Relaxed crystal structures

NaAlSiS4 (I-4), relaxed in r2SCAN:
{"group": "I-4", "cell": {"a": 6.099, "c": 8.531}, "sites": [["Na", "2a", 0, 0, 0], ["Si", "2b", 0, 0, 0.5], ["Al", "2c", 0, 0.5, 0.25], ["S", "8g", 0.2226, 0.189, 0.6372]]}

CaGaAlS4 (I-4), relaxed in r2SCAN:
{"group": "I-4", "cell": {"a": 6.306, "c": 8.14}, "sites": [["Ca", "2a", 0, 0, 0], ["Ga", "2b", 0, 0, 0.5], ["Al", "2c", 0, 0.5, 0.25], ["S", "8g", 0.231, 0.1967, 0.6502]]}

CaInAlS4 (I-4), relaxed in r2SCAN:
{"group": "I-4", "cell": {"a": 6.442, "c": 8.05}, "sites": [["Ca", "2a", 0, 0, 0], ["Al", "2b", 0, 0, 0.5], ["In", "2c", 0, 0.5, 0.25], ["S", "8g", 0.2087, 0.2124, 0.6466]]}

CaAlBS4 (I-4), relaxed in r2SCAN:
{"group": "I-4", "cell": {"a": 6.068, "c": 7.469}, "sites": [["Ca", "2a", 0, 0, 0], ["B", "2b", 0, 0, 0.5], ["Al", "2c", 0, 0.5, 0.25], ["S", "8g", 0.199, 0.1757, 0.6441]]}

NaAlSnS4 (I-4), no spin, relaxed in r2SCAN:
{"group": "I-4", "cell": {"a": 6.307, "c": 9.052}, "sites": [["Na", "2a", 0, 0, 0], ["Al", "2b", 0, 0, 0.5], ["Sn", "2c", 0, 0.5, 0.25], ["S", "8g", 0.2271, 0.2043, 0.6297]]}

NaAlSiS4 (I-4), relaxed in LDA:
{"group": "I-4", "cell": {"a": 6.006, "c": 8.181}, "sites": [["Na", "2a", 0, 0, 0], ["Si", "2b", 0, 0, 0.5], ["Al", "2c", 0, 0.5, 0.25], ["S", "8g", 0.218, 0.1992, 0.6427]]}

KAlSiS4 (I-4), relaxed in LDA:
{"group": "I-4", "cell": {"a": 6.396, "c": 7.916}, "sites": [["K", "2a", 0, 0, 0], ["Si", "2b", 0, 0, 0.5], ["Al", "2c", 0, 0.5, 0.25], ["S", "8g", 0.2185, 0.1721, 0.6471]]}

NaAlSnS4 (I-4), relaxed in LDA:
{"group": "I-4", "cell": {"a": 6.204, "c": 8.634}, "sites": [["Na", "2a", 0, 0, 0], ["Al", "2b", 0, 0, 0.5], ["Sn", "2c", 0, 0.5, 0.25], ["S", "8g", 0.2219, 0.2149, 0.6344]]}

NaAlSiS4 (I222), relaxed in r2SCAN:
{"group": "I222", "cell": {"a": 7.783, "b": 7.295, "c": 5.761}, "sites": [["Na", "2a", 0, 0, 0], ["Al", "2b", 0.5, 0, 0], ["Si", "2d", 0, 0.5, 0], ["S", "8k", 0.3516, 0.1628, 0.2659]]}

NaAlSiS4 (I-4), relaxed in r2SCAN:
{"group": "I-4", "cell": {"a": 4.991, "c": 13.583}, "sites": [["Na", "2a", 0, 0, 0], ["Al", "2c", 0, 0.5, 0.25], ["Si", "2d", 0, 0.5, 0.75], ["S", "8g", 0.2705, 0.2459, 0.1525]]}
